Relaxed structures from a DFT study of O on P's site at the intrinsic stacking fault on (111) in InP (F-43m)

They can include metastable forms, forms that only their symmetry keeps from distorting, and reference structures, such as a clean host or a free molecule. Many lattices were held, and may come from another functional. Learned potentials proposed many of the starting structures, and made any amorphous part.

A periodic cell with the fault and a point defect at one site (96 In, 1 O and 95 P atoms, charge +1), relaxed in r2SCAN:
192
Lattice="12.6145 -7.283 0 0 14.566 0 0 0 27.4822" pbc="T T T"
P 6.323 -3.65 2.578
P 10.515 -3.642 2.576
P 0.001 0 2.574
P 4.204 -0.002 2.576
P 8.41 0 2.559
P 2.1 3.641 2.576
P 6.293 3.633 2.577
P 10.512 3.644 2.576
P 0.001 7.3 2.577
P 4.205 7.283 2.559
P 8.412 7.281 2.576
P 2.104 10.927 2.576
In 2.1 -1.212 3.435
In 6.312 -1.217 3.418
In 10.513 -1.209 3.417
In 0.001 2.425 3.435
In 8.406 2.426 3.418
In 2.102 6.074 3.418
In 6.304 6.066 3.417
In 10.515 6.071 3.435
In 4.21 9.709 3.418
In 8.425 -4.863 3.45
In 4.191 2.419 3.45
In 0.001 9.727 3.45
P 8.437 -4.871 6.041
P 2.102 -1.214 6.024
P 6.315 -1.218 5.997
P 10.513 -1.206 5.997
P 0.001 2.426 6.023
P 4.178 2.412 6.042
P 8.403 2.424 5.997
P 2.103 6.077 5.997
P 6.301 6.065 5.997
P 10.514 6.07 6.023
P 0 9.742 6.041
P 4.212 9.706 5.997
In 4.214 -2.433 6.846
In 0.001 4.865 6.846
In 8.401 4.85 6.846
In 10.544 -6.087 6.916
In 8.418 -2.428 6.855
In 2.072 1.196 6.916
In 6.304 1.207 6.855
In 10.509 1.22 6.855
In 4.198 4.855 6.855
In 2.107 8.504 6.855
In 6.312 8.49 6.855
In 0.001 12.174 6.916
P 4.217 -2.435 9.422
P 8.417 -2.425 9.435
P 6.306 1.205 9.435
P 10.506 1.218 9.435
P 8.398 4.848 9.422
P 0 4.868 9.422
P 4.198 4.857 9.435
P 2.109 8.501 9.435
P 6.309 8.489 9.435
P 10.547 -6.089 9.533
P 2.068 1.193 9.533
P 0 12.177 9.533
In 6.318 -3.648 10.282
In 10.522 -3.626 10.29
In 4.214 -0.016 10.291
In 8.41 0 10.304
In 6.297 3.635 10.282
In 10.494 3.642 10.29
In 2.093 3.656 10.29
In 0 7.295 10.282
In 4.205 7.282 10.304
In 8.401 7.266 10.29
In 2.121 10.924 10.291
In 0 0 10.525
P 6.328 -3.654 12.863
P 10.574 -3.706 12.868
P 4.117 -0.022 12.868
P 8.409 0 12.888
P 2.04 3.576 12.868
P 6.286 3.629 12.863
P 10.537 3.727 12.868
P 0 7.307 12.863
P 4.205 7.282 12.888
P 8.497 7.261 12.868
O 12.611 7.283 12.883
P 2.077 11.01 12.868
In 10.686 -6.17 13.662
In 8.444 -2.463 13.734
In 4.23 -2.443 13.738
In 1.927 1.112 13.663
In 6.259 1.2 13.735
In 10.525 1.26 13.734
In 4.17 4.82 13.735
In 8.384 4.84 13.738
In 0 4.884 13.738
In 2.09 8.543 13.735
In 6.355 8.483 13.734
In 0 12.339 13.663
P 10.567 -6.101 16.25
P 2.049 1.182 16.249
P 0 12.2 16.25
P 4.22 -2.437 16.308
P 8.422 -2.436 16.307
P 6.294 1.207 16.307
P 10.513 1.228 16.307
P 4.193 4.847 16.308
P 8.395 4.846 16.308
P 0 4.872 16.308
P 2.102 8.511 16.307
P 6.321 8.489 16.307
In 10.528 -3.659 17.141
In 4.183 -0.005 17.141
In 2.087 3.624 17.141
In 10.52 3.663 17.141
In 8.433 7.278 17.141
In 2.096 10.946 17.141
In 6.321 -3.65 17.174
In 0 0 17.248
In 8.41 0 17.161
In 6.294 3.633 17.175
In 0 7.298 17.174
In 4.206 7.282 17.161
P 10.514 -3.654 19.719
P 6.308 -3.642 19.742
P 4.193 0.004 19.719
P 8.41 0 19.733
P 2.101 3.629 19.719
P 6.307 3.641 19.743
P 10.522 3.649 19.719
P 0 7.283 19.742
P 4.205 7.283 19.733
P 8.422 7.287 19.719
P 2.093 10.932 19.719
P 0 0 19.795
In 8.413 -4.857 20.6
In 2.114 -1.221 20.617
In 6.301 -1.209 20.589
In 10.511 -1.223 20.589
In 0.001 2.44 20.617
In 4.203 2.426 20.6
In 8.418 2.43 20.59
In 2.104 6.06 20.59
In 6.315 6.074 20.589
In 10.502 6.062 20.617
In 0 9.713 20.6
In 4.197 9.713 20.59
P 8.412 -4.856 23.174
P 2.107 -1.216 23.188
P 6.305 -1.213 23.167
P 10.513 -1.217 23.167
P 0 2.432 23.188
P 4.204 2.427 23.173
P 8.413 2.429 23.167
P 2.103 6.066 23.167
P 6.311 6.07 23.167
P 10.509 6.067 23.188
P 0.001 9.712 23.173
P 4.203 9.712 23.167
In 10.512 -6.069 24.042
In 4.211 -2.431 24.044
In 8.409 -2.427 24.03
In 2.104 1.214 24.042
In 6.309 1.214 24.03
In 10.513 1.212 24.031
In 0.001 4.861 24.044
In 4.207 4.856 24.03
In 8.405 4.852 24.044
In 2.103 8.495 24.03
In 6.307 8.497 24.03
In 0.001 12.137 24.042
P 10.513 -6.069 26.619
P 4.211 -2.431 26.623
P 8.412 -2.429 26.609
P 2.103 1.214 26.618
P 6.306 1.213 26.609
P 10.513 1.216 26.609
P 0.001 4.861 26.622
P 4.204 4.854 26.609
P 8.405 4.852 26.623
P 2.103 8.499 26.609
P 6.31 8.496 26.609
P 0.001 12.138 26.618
In 6.316 -3.646 27.478
In 10.513 -3.641 27.476
In 0.001 0 27.476
In 4.206 -0.001 27.476
In 8.41 0 27.463
In 2.103 3.642 27.476
In 6.3 3.637 27.478
In 10.513 3.642 27.476
In 0.001 7.292 27.478
In 4.206 7.283 27.463
In 8.41 7.282 27.476
In 2.104 10.925 27.476

A periodic cell with the fault and a point defect at one site (96 In, 1 O and 95 P atoms, charge +1), relaxed in r2SCAN:
192
Lattice="12.6145 -7.283 0 0 14.566 0 0 0 27.4822" pbc="T T T"
P 6.309 -3.64 2.57
P 10.51 -3.639 2.559
P 0 0.002 2.566
P 4.204 0.001 2.566
P 8.411 -0.001 2.571
P 2.102 3.643 2.566
P 6.307 3.643 2.559
P 10.509 3.643 2.57
P 0.001 7.287 2.57
P 4.203 7.287 2.57
P 8.408 7.282 2.571
P 2.102 10.925 2.558
In 8.413 -4.855 3.428
In 12.612 -4.853 3.422
In 2.102 -1.215 3.422
In 6.306 -1.212 3.426
In 10.516 -1.215 3.428
In 4.206 2.43 3.422
In 8.405 2.428 3.428
In 2.102 6.07 3.426
In 6.303 6.068 3.428
In 10.513 6.071 3.426
In 0 9.717 3.429
In 4.204 9.717 3.428
P 8.418 -4.859 6.01
P 2.103 -1.213 6.005
P 6.309 -1.212 6.005
P 10.521 -1.217 6.01
P 0 2.43 6.005
P 4.206 2.43 6.005
P 8.403 2.425 6.009
P 2.104 6.071 6.005
P 6.3 6.067 6.009
P 10.513 6.071 6.005
P 0.001 9.722 6.01
P 4.206 9.722 6.01
In 10.522 -6.073 6.873
In 4.207 -2.415 6.873
In 8.412 -2.427 6.855
In 2.103 1.215 6.852
In 6.3 1.21 6.873
In 10.513 1.215 6.854
In 0.011 4.853 6.873
In 4.197 4.853 6.873
In 8.41 4.856 6.854
In 2.104 8.5 6.855
In 6.308 8.498 6.854
In 0 12.15 6.873
P 8.409 -2.425 9.433
P 2.104 1.215 9.441
P 10.514 1.215 9.435
P 8.415 4.858 9.433
P 2.105 8.494 9.433
P 6.309 8.498 9.434
P 10.532 -6.077 9.46
P 4.205 -2.406 9.46
P 6.291 1.206 9.46
P 0.019 4.844 9.46
P 4.191 4.845 9.46
P 0.004 12.159 9.46
In 6.307 -3.64 10.291
In 10.511 -3.638 10.285
In 8.41 0.003 10.292
In 6.313 3.645 10.285
In 10.517 3.643 10.291
In 0.002 7.281 10.292
In 4.208 7.281 10.292
In 8.413 7.286 10.292
In 2.105 10.921 10.285
In 0.029 0.016 10.352
In 4.18 0.017 10.352
In 2.105 3.611 10.352
P 10.502 -3.635 12.867
P 8.41 0.003 12.878
P 6.322 3.648 12.867
P 10.519 3.641 12.878
P 0 7.279 12.878
P 4.209 7.279 12.878
P 8.414 7.286 12.878
P 2.105 10.91 12.866
P 6.306 10.924 12.878
P 0.036 0.019 12.975
P 4.174 0.018 12.975
P 2.104 3.602 12.975
In 10.504 -6.053 13.731
In 8.404 -2.424 13.732
In 12.597 -2.428 13.731
In 6.319 1.23 13.731
In 10.514 1.213 13.738
In 4.226 4.855 13.731
In 8.42 4.86 13.732
In 2.104 8.487 13.732
In 6.309 8.496 13.738
In 0.011 12.121 13.731
In 4.198 12.12 13.73
In 2.104 1.212 13.961
P 10.598 -6.048 16.309
P 4.144 -2.369 16.308
P 8.39 -2.418 16.314
O 2.105 1.212 16.308
P 6.223 1.235 16.309
P 10.512 1.212 16.322
P 0.023 4.769 16.308
P 4.184 4.769 16.308
P 8.431 4.865 16.314
P 2.103 8.471 16.313
P 6.309 8.494 16.322
P 0.063 12.198 16.308
In 0.173 0.097 17.089
In 4.032 0.097 17.088
In 2.103 3.44 17.088
In 6.271 -3.614 17.17
In 10.49 -3.629 17.185
In 8.365 0.015 17.171
In 6.332 3.653 17.185
In 10.551 3.67 17.17
In 0.008 7.235 17.171
In 4.198 7.234 17.171
In 8.456 7.298 17.17
In 2.104 10.895 17.185
P 0.057 0.032 19.67
P 4.146 0.032 19.669
P 8.397 0.011 19.738
P 12.608 -0.018 19.738
P 2.102 3.573 19.669
P 10.528 3.644 19.737
P 4.209 7.265 19.737
P 8.421 7.294 19.737
P 6.289 10.926 19.737
P 10.505 -3.64 19.752
P 6.312 3.643 19.751
P 2.102 10.916 19.752
In 6.274 -1.197 20.55
In 2.102 6.03 20.55
In 10.544 6.086 20.55
In 12.609 -4.854 20.61
In 8.399 -4.846 20.608
In 10.497 -1.213 20.608
In 4.209 2.429 20.61
In 8.418 2.437 20.608
In 6.32 6.07 20.608
In 0.004 9.696 20.608
In 4.199 9.696 20.608
In 2.102 13.345 20.609
P 6.284 -1.202 23.134
P 2.1 6.044 23.134
P 10.531 6.08 23.134
P 8.402 -4.852 23.177
P 12.613 -4.857 23.175
P 2.1 -1.213 23.175
P 10.503 -1.212 23.178
P 4.202 2.426 23.176
P 8.413 2.432 23.177
P 12.613 2.42 23.177
P 6.312 6.071 23.177
P 4.202 9.703 23.178
In 8.389 -2.417 24.021
In 12.611 -2.426 24.032
In 2.101 1.213 24.041
In 6.309 1.214 24.032
In 10.51 1.213 24.045
In 4.205 4.857 24.032
In 8.426 4.866 24.021
In 12.612 4.852 24.032
In 2.1 8.475 24.021
In 6.305 8.496 24.045
In 10.507 8.497 24.032
In 4.204 12.135 24.032
P 4.204 -2.427 26.607
P 8.4 -2.422 26.599
P 12.613 -2.426 26.607
P 2.1 1.214 26.613
P 6.306 1.213 26.607
P 10.51 1.214 26.618
P 4.202 4.858 26.607
P 8.415 4.86 26.6
P 12.611 4.856 26.607
P 2.101 8.488 26.599
P 6.305 8.498 26.618
P 10.509 8.496 26.607
In 12.612 -7.283 27.471
In 6.306 -3.64 27.475
In 10.506 -3.638 27.46
In 4.204 0 27.471
In 8.408 0 27.476
In 2.101 3.643 27.471
In 6.31 3.645 27.46
In 10.51 3.643 27.475
In -0.001 7.284 27.475
In 4.203 7.284 27.475
In 8.409 7.283 27.475
In 2.101 10.92 27.46

A periodic cell with the fault and a point defect at one site (96 In, 1 O and 95 P atoms, charge +1), relaxed in r2SCAN:
192
Lattice="12.6145 -7.283 0 0 14.566 0 0 0 27.4822" pbc="T T T"
In 10.527 -3.649 0.017
In 4.203 0.002 -0.003
In 2.103 3.639 -0.003
In 6.294 3.634 0.017
In 2.103 10.941 0.017
P 10.538 -3.656 2.607
P 6.314 -3.644 2.566
P 0.001 0.001 2.584
P 4.205 0.001 2.584
P 8.415 -0.004 2.566
P 2.103 3.642 2.584
P 6.281 3.627 2.608
P 10.506 3.64 2.566
P 0.001 7.29 2.567
P 4.204 7.29 2.566
P 8.405 7.279 2.566
P 2.103 10.956 2.608
In 6.313 -1.217 3.419
In 10.519 -1.213 3.423
In 8.407 2.423 3.423
In 12.612 2.434 3.423
In 2.102 6.076 3.418
In 6.301 6.07 3.423
In 10.507 6.067 3.418
In 4.208 9.717 3.423
In 8.413 9.706 3.423
In 2.103 -1.176 3.475
In 0.032 2.41 3.475
In 4.173 2.41 3.475
P 6.308 -1.214 5.997
P 10.513 -1.211 6.003
P 8.411 2.426 6.004
P 12.612 2.429 6.004
P 2.102 6.07 5.996
P 6.305 6.072 6.004
P 10.512 6.069 5.996
P 4.208 9.711 6.003
P 8.408 9.708 6.003
P 2.102 -1.169 6.089
P 0.038 2.406 6.089
P 4.166 2.406 6.089
In 8.41 -2.427 6.847
In 8.41 4.856 6.847
In 2.103 8.497 6.847
In 4.21 -2.431 6.852
In 6.314 1.212 6.852
In 10.512 1.215 6.868
In -0.001 4.863 6.852
In 4.205 4.863 6.852
In 12.609 4.852 6.852
In 6.307 8.497 6.868
In 10.506 8.495 6.852
In 2.102 1.215 7.085
P 10.598 -6.058 9.424
P 4.151 -2.359 9.424
P 8.392 -2.418 9.421
O 2.102 1.214 9.444
P 6.221 1.226 9.424
P 10.511 1.214 9.445
P 0.032 4.775 9.424
P 4.171 4.775 9.424
P 8.425 4.865 9.421
P 2.102 8.478 9.421
P 6.307 8.496 9.445
P 0.052 12.207 9.424
In 0.176 0.102 10.229
In 4.029 0.101 10.23
In 2.102 3.439 10.23
In 6.276 -3.608 10.295
In 10.495 -3.632 10.287
In 8.365 0.01 10.295
In 6.324 3.652 10.288
In 10.542 3.676 10.295
In 0.013 7.24 10.295
In 4.19 7.24 10.295
In 8.454 7.293 10.295
In 2.102 10.905 10.287
P 0.054 0.031 12.813
P 4.15 0.031 12.814
P 2.102 3.578 12.813
P 6.296 -3.635 12.867
P 10.501 -3.635 12.86
P 8.397 0.005 12.867
P 6.318 3.647 12.861
P 10.522 3.648 12.867
P 0.001 7.27 12.867
P 4.203 7.269 12.867
P 8.421 7.288 12.867
P 2.102 10.911 12.86
In 10.533 -6.066 13.703
In 4.191 -2.412 13.703
In 8.4 -2.423 13.735
In 6.285 1.217 13.704
In 10.511 1.213 13.726
In 0.007 4.835 13.703
In 4.197 4.834 13.703
In 8.418 4.86 13.736
In 2.102 8.486 13.735
In 6.306 8.496 13.726
In 0.013 12.154 13.703
In 2.101 1.213 13.817
P 10.522 -6.075 16.287
P 4.205 -2.416 16.287
P 8.413 -2.429 16.309
P 6.298 1.208 16.287
P 10.513 1.213 16.304
P 0.011 4.849 16.287
P 4.195 4.849 16.287
P 8.407 4.853 16.31
P 2.103 8.5 16.309
P 6.308 8.497 16.304
P 0 12.149 16.287
P 2.103 1.213 16.368
In 6.304 -3.639 17.161
In 10.522 -3.647 17.155
In 4.216 -0.007 17.191
In 8.406 0.002 17.161
In 6.299 3.636 17.155
In 10.516 3.644 17.161
In 2.103 3.654 17.191
In 0.001 7.278 17.161
In 4.205 7.278 17.161
In 8.414 7.285 17.161
In 12.604 7.276 17.19
In 2.103 10.935 17.155
P 6.307 -3.64 19.737
P 10.515 -3.643 19.731
P 8.408 0 19.737
P 6.305 3.64 19.732
P 10.514 3.643 19.737
P 0.001 7.281 19.737
P 4.205 7.281 19.737
P 8.412 7.283 19.737
P 2.103 10.927 19.731
P 4.21 -0.003 19.759
P 2.103 3.647 19.759
P 12.611 7.28 19.759
In 8.411 -4.854 20.596
In 12.612 -4.854 20.609
In 6.314 -1.217 20.614
In 10.513 -1.215 20.596
In 4.208 2.429 20.609
In 8.409 2.429 20.596
In 2.103 6.076 20.614
In 6.308 6.068 20.596
In 10.507 6.066 20.613
In 0.002 9.711 20.596
In 4.204 9.711 20.596
In 2.103 13.349 20.608
P 8.413 -4.856 23.175
P 2.103 -1.215 23.185
P 6.314 -1.217 23.191
P 10.514 -1.215 23.175
P 0 2.429 23.185
P 4.206 2.428 23.185
P 8.408 2.427 23.175
P 2.103 6.076 23.191
P 6.306 6.068 23.175
P 10.507 6.066 23.191
P 0.001 9.713 23.175
P 4.205 9.713 23.175
In 10.512 -6.069 24.042
In 4.206 -2.428 24.043
In 8.419 -2.432 24.046
In 2.103 1.214 24.04
In 6.308 1.214 24.043
In 10.513 1.214 24.03
In 0 4.856 24.043
In 4.206 4.856 24.043
In 8.402 4.851 24.046
In 2.103 8.507 24.046
In 6.308 8.497 24.03
In 0 12.138 24.042
P 10.514 -6.071 26.624
P 4.207 -2.426 26.625
P 8.425 -2.436 26.627
P 2.103 1.214 26.62
P 6.307 1.212 26.624
P 10.512 1.214 26.609
P 8.395 4.847 26.627
P 0.003 4.856 26.624
P 4.203 4.856 26.624
P 2.103 8.514 26.628
P 6.308 8.497 26.609
P 0 12.14 26.624
In 6.312 -3.643 27.469
In 0.003 0.002 27.479
In 8.414 -0.003 27.469
In 10.508 3.641 27.468
In 0.002 7.288 27.469
In 4.204 7.288 27.469
In 8.407 7.28 27.468

A periodic cell with the fault and a point defect at one site (96 In, 1 O and 95 P atoms, charge +1), relaxed in r2SCAN:
192
Lattice="12.6145 -7.283 0 0 14.566 0 0 0 27.4822" pbc="T T T"
In 8.411 0.002 -0.001
In 4.206 7.285 -0.001
In 0.001 0.002 0.212
P 10.542 -3.719 2.558
P 6.293 -3.631 2.562
O 0 0.003 2.565
P 4.12 0.014 2.558
P 8.41 0.003 2.576
P 2.073 3.563 2.558
P 6.323 3.652 2.562
P 10.567 3.711 2.558
P 0.001 7.267 2.562
P 4.206 7.285 2.575
P 8.495 7.298 2.558
P 2.049 10.993 2.558
In 1.926 -1.11 3.35
In 8.395 -4.845 3.427
In 10.523 -1.255 3.424
In 6.265 -1.2 3.425
In 0 2.232 3.353
In 4.221 2.437 3.426
In 8.443 2.462 3.424
In 2.093 6.028 3.424
In 6.351 6.083 3.424
In 10.689 6.173 3.351
In 0.001 9.695 3.426
In 4.173 9.744 3.425
P 2.045 -1.18 5.927
P 0 2.363 5.93
P 10.569 6.103 5.928
P 8.406 -4.853 5.997
P 6.297 -1.202 5.991
P 10.507 -1.228 5.991
P 4.209 2.431 5.996
P 8.425 2.432 5.991
P 2.107 6.055 5.991
P 6.318 6.081 5.991
P 0 9.707 5.996
P 4.19 9.715 5.991
In 4.175 -2.409 6.804
In 0 4.822 6.805
In 8.44 4.873 6.805
In 10.506 -6.066 6.865
In 8.397 -2.428 6.858
In 2.109 1.218 6.864
In 6.314 1.225 6.858
In 10.519 1.204 6.858
In 4.218 4.856 6.858
In 2.096 8.487 6.858
In 6.301 8.508 6.858
In 0 12.132 6.864
P 10.512 -6.07 9.428
P 4.185 -2.416 9.387
P 8.403 -2.427 9.427
P 2.102 1.214 9.428
P 6.311 1.218 9.427
P 10.513 1.208 9.427
P -0.001 4.832 9.388
P 4.211 4.857 9.427
P 8.429 4.867 9.388
P 2.1 8.491 9.427
P 6.303 8.501 9.427
P 0 12.138 9.428
In 6.289 -3.632 10.277
In 10.51 -3.64 10.289
In 0 0 10.296
In 4.207 0 10.289
In 8.41 0 10.295
In 2.104 3.644 10.289
In 10.511 3.639 10.289
In 6.325 3.651 10.277
In 0 7.263 10.277
In 4.204 7.283 10.295
In 8.407 7.283 10.29
In 2.104 10.922 10.289
P 10.512 -3.641 12.868
P 0 0 12.873
P 4.205 -0.003 12.868
P 8.409 -0.001 12.873
P 12.613 -0.008 12.859
P 2.1 3.643 12.868
P 6.313 3.645 12.86
P 10.509 3.641 12.869
P 4.203 7.282 12.873
P 8.408 7.28 12.869
P 2.104 10.924 12.868
P 6.299 10.927 12.86
In 10.509 -6.069 13.732
In 8.405 -2.431 13.729
In 12.613 -2.429 13.742
In 2.104 1.214 13.731
In 6.306 1.217 13.73
In 10.514 1.212 13.729
In 4.207 4.852 13.73
In 8.409 4.854 13.742
In 2.097 8.494 13.729
In 6.306 8.499 13.729
In -0.001 12.136 13.731
In 4.204 12.138 13.742
P 10.511 -6.068 16.314
P 4.207 -2.429 16.325
P 8.408 -2.429 16.313
P 2.103 1.215 16.314
P 6.305 1.216 16.313
P 10.513 1.216 16.313
P -0.001 4.859 16.324
P 4.204 4.854 16.313
P 8.406 4.854 16.325
P 2.1 8.498 16.313
P 6.308 8.498 16.313
P 0 12.138 16.314
In 6.312 -3.644 17.181
In 10.51 -3.642 17.175
In 0 0.001 17.168
In 4.204 0.002 17.175
In 8.409 0.001 17.166
In 2.102 3.641 17.175
In 6.301 3.639 17.181
In 10.513 3.642 17.175
In -0.001 7.29 17.181
In 4.204 7.284 17.166
In 8.409 7.285 17.175
In 2.1 10.924 17.175
P 0 0.001 19.749
P 8.409 0.001 19.744
P 4.205 7.285 19.744
P 6.319 -3.647 19.762
P 10.513 -3.641 19.756
P 4.203 0.001 19.756
P 2.101 3.642 19.756
P 6.295 3.636 19.762
P 10.512 3.644 19.756
P 0 7.298 19.762
P 8.411 7.284 19.756
P 2.102 10.927 19.756
In 8.422 -4.861 20.632
In 2.1 -1.211 20.61
In 6.31 -1.215 20.603
In 10.513 -1.209 20.603
In 0 2.426 20.61
In 4.192 2.422 20.632
In 8.407 2.428 20.603
In 2.102 6.074 20.603
In 6.305 6.068 20.603
In 10.514 6.072 20.61
In 0 9.727 20.632
In 4.208 9.711 20.603
P 8.435 -4.868 23.222
P 2.103 -1.212 23.198
P 6.311 -1.216 23.183
P 10.514 -1.208 23.183
P 0.001 2.43 23.198
P 4.181 2.415 23.222
P 8.406 2.427 23.183
P 2.103 6.075 23.183
P 6.305 6.068 23.183
P 10.512 6.071 23.197
P 0.001 9.742 23.222
P 4.21 9.711 23.183
In 4.211 -2.429 24.037
In 8.415 -2.425 24.039
In 6.306 1.211 24.039
In 10.511 1.219 24.039
In 0.001 4.864 24.037
In 4.201 4.857 24.039
In 8.405 4.853 24.037
In 2.105 8.503 24.039
In 6.31 8.495 24.038
In 10.545 -6.086 24.086
In 2.071 1.197 24.087
In 0.001 12.177 24.087
P 4.206 -2.426 26.615
P 8.411 -2.424 26.619
P 6.309 1.214 26.619
P 10.512 1.215 26.619
P 0.001 4.857 26.615
P 4.205 4.858 26.619
P 8.41 4.856 26.615
P 2.105 8.498 26.62
P 6.307 8.497 26.619
P 10.551 -6.089 26.701
P 2.066 1.194 26.701
P 0.001 12.184 26.701
In 6.308 -3.64 27.467
In 10.511 -3.634 27.467
In 4.212 0.001 27.467
In 2.106 3.649 27.467
In 6.308 3.643 27.467
In 10.509 3.638 27.467
In 0.001 7.284 27.467
In 8.404 7.283 27.467
In 2.107 10.921 27.468

A periodic cell with the fault and a point defect at one site (96 In, 1 O and 95 P atoms, charge +1), relaxed in r2SCAN:
192
Lattice="12.6145 -7.283 0 0 14.566 0 0 0 27.4822" pbc="T T T"
P 0.057 0.033 2.495
P 4.148 0.033 2.495
P 2.103 3.576 2.495
P 10.508 -3.638 2.563
P 8.399 0.012 2.557
P 12.61 -0.014 2.557
P 6.312 3.645 2.563
P 10.528 3.645 2.557
P 4.21 7.269 2.557
P 8.42 7.295 2.557
P 2.103 10.92 2.563
P 6.292 10.929 2.557
In 12.609 -4.851 3.431
In 8.403 -4.844 3.425
In 6.278 -1.196 3.37
In 10.5 -1.212 3.425
In 4.211 2.432 3.43
In 8.417 2.439 3.425
In 2.103 6.035 3.371
In 6.32 6.071 3.425
In 10.542 6.087 3.371
In 0.006 9.7 3.425
In 4.2 9.7 3.425
In 2.103 13.345 3.43
P 8.405 -4.851 5.995
P 2.103 -1.213 5.995
P 6.288 -1.202 5.954
P 10.506 -1.211 5.995
P 0.001 2.428 5.996
P 4.205 2.428 5.995
P 8.415 2.432 5.995
P 2.103 6.047 5.954
P 6.314 6.072 5.995
P 10.532 6.081 5.954
P 0.001 9.704 5.995
P 4.204 9.704 5.995
In 8.393 -2.417 6.84
In 8.428 4.866 6.84
In 2.103 8.477 6.84
In 10.509 -6.068 6.851
In 4.207 -2.43 6.851
In 12.613 -2.425 6.851
In 2.103 1.214 6.859
In 6.311 1.214 6.851
In 10.513 1.214 6.863
In 4.207 4.858 6.851
In 6.308 8.497 6.863
In -0.001 12.136 6.851
P 10.512 -6.07 9.424
P 4.206 -2.427 9.424
P 8.403 -2.423 9.417
P 2.103 1.214 9.43
P 6.308 1.213 9.424
P 10.512 1.214 9.436
P 0.001 4.857 9.424
P 4.204 4.857 9.424
P 8.417 4.86 9.416
P 2.103 8.489 9.417
P 6.307 8.497 9.436
P -0.001 12.139 9.424
In 6.308 -3.639 10.296
In 10.508 -3.639 10.282
In 0 0 10.293
In 4.206 0 10.293
In 8.409 -0.001 10.296
In 2.103 3.643 10.293
In 6.312 3.644 10.282
In 10.512 3.644 10.296
In 0.002 7.283 10.296
In 4.204 7.283 10.296
In 8.411 7.282 10.296
In 2.103 10.92 10.282
P 6.309 -3.638 12.878
P 10.512 -3.641 12.867
P 0 0 12.875
P 4.205 0 12.875
P 8.408 -0.002 12.878
P 2.102 3.642 12.875
P 6.307 3.642 12.867
P 10.511 3.645 12.878
P 0.003 7.283 12.878
P 4.202 7.283 12.878
P 8.411 7.281 12.878
P 2.102 10.925 12.867
In 10.513 -6.067 13.736
In 8.415 -2.43 13.743
In 12.613 -2.43 13.737
In 2.102 1.214 13.734
In 6.306 1.216 13.736
In 10.512 1.214 13.732
In 4.206 4.853 13.736
In 8.404 4.853 13.742
In 2.102 8.503 13.742
In 6.307 8.497 13.732
In 0.002 12.138 13.736
In 4.202 12.138 13.736
P 10.514 -6.07 16.323
P 4.205 -2.425 16.324
P 8.423 -2.435 16.33
P 2.102 1.214 16.321
P 6.306 1.213 16.324
P 10.512 1.214 16.315
P 8.397 4.848 16.33
P 0.002 4.855 16.324
P 4.203 4.855 16.323
P 2.103 8.512 16.33
P 6.308 8.497 16.315
P 0 12.14 16.323
In 6.311 -3.642 17.17
In 10.526 -3.649 17.198
In 0.003 0.002 17.179
In 4.203 0.002 17.178
In 8.412 -0.002 17.17
In 2.103 3.639 17.178
In 6.294 3.634 17.198
In 10.509 3.641 17.169
In 0.001 7.286 17.17
In 4.204 7.286 17.17
In 8.408 7.281 17.17
In 2.103 10.94 17.198
P 6.312 -3.643 19.749
P 8.414 -0.003 19.749
P 10.508 3.64 19.749
P 0.001 7.288 19.749
P 4.204 7.288 19.749
P 8.406 7.28 19.749
P 10.538 -3.656 19.788
P 0 0 19.765
P 4.205 0 19.765
P 2.103 3.642 19.765
P 6.282 3.627 19.787
P 2.103 10.954 19.787
In 6.313 -1.217 20.603
In 10.517 -1.214 20.604
In 8.407 2.424 20.604
In 12.613 2.433 20.604
In 2.103 6.076 20.603
In 6.302 6.069 20.604
In 10.506 6.066 20.603
In 4.207 9.716 20.604
In 8.413 9.707 20.604
In 2.103 -1.177 20.655
In 0.032 2.41 20.655
In 4.173 2.41 20.655
P 8.409 -4.856 23.185
P 6.308 -1.214 23.182
P 10.513 -1.212 23.185
P 8.411 2.426 23.185
P 2.103 6.07 23.182
P 6.307 6.071 23.185
P 10.512 6.069 23.182
P -0.001 9.711 23.185
P 4.207 9.711 23.185
P 2.102 -1.169 23.269
P 0.038 2.406 23.269
P 4.167 2.406 23.269
In 8.41 -2.427 24.034
In 12.613 -2.421 24.034
In 6.314 1.213 24.034
In 10.513 1.214 24.046
In 4.207 4.862 24.034
In 8.41 4.855 24.033
In 12.61 4.851 24.034
In 2.103 8.498 24.034
In 6.308 8.497 24.046
In 10.506 8.496 24.034
In 4.209 12.134 24.034
In 2.102 1.215 24.263
P 10.596 -6.055 26.606
P 4.151 -2.361 26.607
P 8.394 -2.418 26.611
O 2.101 1.215 26.619
P 6.223 1.228 26.607
P 10.512 1.215 26.623
P 0.03 4.777 26.607
P 4.175 4.776 26.607
P 8.425 4.865 26.61
P 2.103 8.48 26.611
P 6.308 8.497 26.623
P 0.054 12.205 26.606
In 0.173 0.101 27.401
In 4.03 0.102 27.4
In 2.103 3.442 27.4
In 6.275 -3.61 27.472
In 10.497 -3.632 27.476
In 8.367 0.014 27.472
In 6.323 3.651 27.476
In 10.545 3.673 27.472
In 0.011 7.24 27.472
In 4.195 7.24 27.472
In 8.453 7.296 27.472
In 2.103 10.907 27.476
